Relaxed structures from a DFT study of one Sb atom on free-standing graphene with a Stone-Wales defect

They can include metastable forms and reference structures, such as a clean host or a free molecule. Learned potentials proposed many of the starting structures, and made any amorphous part.

A slab (C72Sb, net moment 1 μB), relaxed in r2SCAN+rVV10:
73
Lattice="14.7285 0 0 -7.3642 12.7552 0 0 0 14" pbc="T T F"
C 5.492 8.073 5.329
C 4.243 8.794 5.329
C 6.724 8.741 5.421
C 4.206 10.195 5.421
C 5.531 6.683 5.466
C 3.02 8.133 5.466
C 6.657 10.112 5.546
C 5.427 10.822 5.546
C 4.301 6.02 5.591
C 6.779 5.987 5.612
C 3.06 6.736 5.591
C 7.967 8.105 5.642
C 1.794 8.866 5.612
C 3.033 10.954 5.642
C 8.004 6.689 5.683
C 1.789 10.277 5.683
C 4.341 4.636 5.815
C 6.802 4.582 5.78
C 1.842 6.079 5.815
C 0.565 8.183 5.78
C 5.568 3.901 5.868
C 8.035 3.871 5.911
C 9.233 5.99 5.871
C 0.593 6.774 5.868
C -0.667 8.895 5.911
C 9.134 8.888 5.884
C 0.569 10.992 5.871
C 3.128 12.355 5.884
C 9.253 0.324 5.974
C 9.286 1.736 6.047
C 6.798 1.774 6.039
C 5.576 2.498 6.038
C 8.046 2.457 6.002
C 3.128 3.991 6.032
C 9.267 4.569 5.951
C 1.89 4.705 6.032
C -0.627 6.079 6.038
C 10.429 6.736 5.965
C -1.865 6.776 6.039
C -4.348 8.177 5.974
C -1.898 8.197 6.002
C -3.142 8.911 6.047
C -0.679 10.311 5.951
C 7.71 10.892 5.993
C 5.576 12.124 5.993
C 0.617 12.402 5.965
C 11.781 0.247 6.063
C 6.747 0.361 6.064
C 10.547 2.417 6.128
C 10.505 3.853 6.093
C 11.713 4.585 6.142
C -3.063 6.025 6.064
C -5.679 10.327 6.063
C -3.183 10.344 6.128
C -1.918 11.025 6.093
C -1.888 12.437 6.142
C 11.798 1.686 6.229
C 4.338 1.827 6.196
C 3.17 2.609 6.242
C 0.672 4.051 6.242
C -0.589 4.672 6.195
C -4.441 11.061 6.229
C 4.24 0.41 6.263
C -1.767 3.878 6.263
C 13.038 2.425 6.378
C 7.003 12.132 6.371
C -4.422 12.505 6.378
C 1.965 1.988 6.461
C 0.737 2.697 6.461
C 1.793 0.623 6.56
C -0.359 1.866 6.56
C 0.313 0.544 6.73
Sb 7.088 12.28 8.671

A slab (C72Sb, net moment 1 μB), relaxed in r2SCAN+rVV10:
73
Lattice="14.7285 0 0 -7.3642 12.7552 0 0 0 14" pbc="T T F"
C 6.652 10.075 5.238
C 5.42 10.783 5.224
C 6.709 8.703 5.323
C 4.203 10.146 5.31
C 5.478 8.032 5.404
C 4.238 8.745 5.402
C 7.735 10.92 5.443
C 5.606 12.144 5.415
C 7.965 8.081 5.498
C 3.036 10.922 5.48
C 11.807 0.239 5.602
C 5.522 6.657 5.634
C 8.001 6.669 5.624
C 3.027 8.095 5.644
C 9.138 8.879 5.613
C 1.797 10.246 5.622
C -5.675 10.333 5.647
C 7.071 12.222 5.55
C 3.139 12.338 5.579
C 9.263 0.306 5.721
C 6.776 5.967 5.688
C 9.236 5.973 5.742
C 1.802 8.836 5.703
C 0.577 10.97 5.74
C 9.293 1.718 5.795
C 11.822 1.677 5.819
C 10.559 2.4 5.824
C 8.039 3.852 5.838
C 6.803 4.565 5.848
C 9.27 4.551 5.807
C 10.435 6.723 5.794
C -4.344 8.164 5.75
C -3.134 8.892 5.823
C -3.172 10.327 5.848
C -0.669 10.288 5.821
C 0.625 12.384 5.775
C 6.754 0.342 5.905
C 6.8 1.754 5.946
C 8.049 2.434 5.865
C 10.516 3.834 5.867
C -3.059 6.01 5.925
C 4.306 6.001 5.872
C 3.069 6.716 5.885
C -1.893 8.175 5.896
C 0.576 8.158 5.879
C -0.66 8.873 5.865
C -1.914 11.008 5.88
C -4.431 11.058 5.86
C 5.573 3.887 6.023
C 11.719 4.567 5.963
C -1.86 6.754 5.98
C -1.884 12.419 5.961
C 4.24 0.379 6.132
C 0.309 0.537 6.068
C 13.048 2.407 6.052
C 5.576 2.476 6.084
C -1.765 3.856 6.119
C 4.35 4.618 6.102
C -0.624 6.057 6.124
C 1.853 6.061 6.141
C 0.602 6.756 6.067
C -4.403 12.47 6.107
C -0.346 1.827 6.264
C 4.338 1.809 6.255
C -0.589 4.648 6.271
C 1.744 0.541 6.448
C 3.142 3.968 6.384
C 1.896 4.694 6.413
C 3.188 2.578 6.504
C 0.662 4.029 6.508
C 0.712 2.654 6.608
C 1.96 1.936 6.76
Sb 1.697 0.741 8.776

A slab (C72Sb, net moment 1 μB), relaxed in r2SCAN+rVV10:
73
Lattice="14.7285 0 0 -7.3642 12.7552 0 0 0 14" pbc="T T F"
C 6.702 8.705 5.344
C 6.645 10.079 5.296
C 4.197 10.157 5.348
C 5.416 10.794 5.302
C 5.471 8.034 5.403
C 4.23 8.754 5.405
C 7.956 8.08 5.54
C 3.025 10.931 5.543
C 5.515 6.658 5.639
C 3.015 8.103 5.637
C 7.722 10.911 5.562
C 5.609 12.147 5.569
C 6.765 5.967 5.721
C 7.992 6.669 5.671
C 1.791 8.841 5.715
C 9.128 8.875 5.685
C -5.688 10.333 5.746
C 1.785 10.255 5.667
C 7.05 12.207 5.747
C 3.125 12.342 5.69
C 11.794 0.246 5.761
C 9.25 0.307 5.836
C 9.226 5.976 5.822
C -4.357 8.166 5.832
C 0.564 10.976 5.813
C 9.277 1.719 5.922
C 8.027 3.853 5.932
C 6.791 4.567 5.908
C 9.261 4.551 5.913
C 4.297 6.005 5.873
C 3.057 6.719 5.87
C 10.422 6.725 5.877
C 0.564 8.162 5.899
C -3.149 8.899 5.915
C -0.675 8.879 5.92
C -0.686 10.294 5.896
C 0.612 12.385 5.875
C 6.741 0.344 6.011
C 11.785 1.664 6.009
C 8.036 2.438 5.974
C 10.536 2.399 5.979
C 10.499 3.836 6.007
C -3.07 6.014 6.014
C -1.872 6.759 6.049
C -1.906 8.182 5.967
C -3.192 10.332 5.957
C -1.928 11.012 5.98
C -4.452 11.06 5.975
C 6.788 1.755 6.052
C 5.564 3.892 6.084
C 4.341 4.63 6.133
C 11.708 4.574 6.083
C 1.842 6.066 6.123
C 0.592 6.762 6.074
C -1.897 12.424 6.067
C 4.231 0.391 6.229
C 5.569 2.48 6.174
C -0.635 6.062 6.168
C -4.436 12.489 6.208
C 0.322 0.497 6.287
C 4.332 1.808 6.332
C 13.003 2.405 6.342
C -1.779 3.878 6.258
C -0.602 4.656 6.335
C 1.764 0.588 6.431
C 3.131 3.985 6.403
C 1.891 4.697 6.396
C 3.17 2.589 6.526
C 0.663 4.025 6.54
C -0.371 1.774 6.597
C 1.953 1.956 6.656
C 0.736 2.668 6.707
Sb 13.449 1.714 8.704

A slab (C72Sb, net moment 1 μB), relaxed in r2SCAN+rVV10:
73
Lattice="14.7285 0 0 -7.3642 12.7552 0 0 0 14" pbc="T T F"
C 3.123 3.954 5.332
C 1.875 4.674 5.332
C 3.161 2.552 5.421
C 0.643 4.006 5.421
C 1.94 1.925 5.543
C 0.71 2.635 5.543
C 4.346 4.615 5.473
C 1.836 6.064 5.473
C 4.333 1.793 5.643
C 5.573 3.881 5.617
C -0.6 4.642 5.643
C 4.306 6.011 5.601
C 3.065 6.727 5.601
C 0.588 6.76 5.617
C 5.578 2.47 5.685
C -0.637 6.058 5.685
C 6.802 4.564 5.787
C 5.524 6.667 5.828
C 3.025 8.11 5.828
C 0.565 8.165 5.787
C 4.239 0.392 5.884
C 6.797 1.755 5.874
C -1.767 3.859 5.884
C 8.034 3.852 5.916
C 6.774 5.972 5.878
C -1.866 6.756 5.874
C 1.798 8.845 5.878
C -0.668 8.876 5.916
C 6.75 0.345 5.968
C 1.791 0.623 5.991
C -0.343 1.855 5.991
C 8.046 2.436 5.955
C 10.508 3.836 6.049
C 9.264 4.55 6.007
C 11.715 4.57 5.976
C -3.063 6.01 5.968
C 9.231 5.971 6.045
C 7.993 6.667 6.046
C 5.476 8.041 6.048
C -1.9 8.178 5.955
C 4.238 8.755 6.048
C 1.791 10.248 6.046
C -0.679 10.29 6.007
C -1.92 11.011 6.049
C 0.569 10.973 6.045
C -1.887 12.422 5.976
C 9.255 0.309 6.146
C 9.284 1.721 6.096
C 10.549 2.403 6.13
C 13.046 2.419 6.062
C 10.43 6.722 6.068
C -4.346 8.162 6.146
C -3.138 8.894 6.096
C -3.18 10.33 6.13
C 0.62 12.386 6.068
C -4.415 12.5 6.062
C 11.808 1.685 6.23
C 7.956 8.075 6.205
C 3.028 10.92 6.205
C -4.432 11.061 6.23
C 6.695 8.695 6.256
C 9.134 8.869 6.269
C 4.196 10.138 6.256
C 3.127 12.337 6.269
C 11.788 0.242 6.382
C 0.363 0.615 6.368
C -5.672 10.322 6.382
C 6.63 10.05 6.472
C 5.402 10.759 6.472
C 7.726 10.882 6.565
C 5.574 12.124 6.565
C 7.055 12.204 6.731
Sb 0.283 0.475 8.668
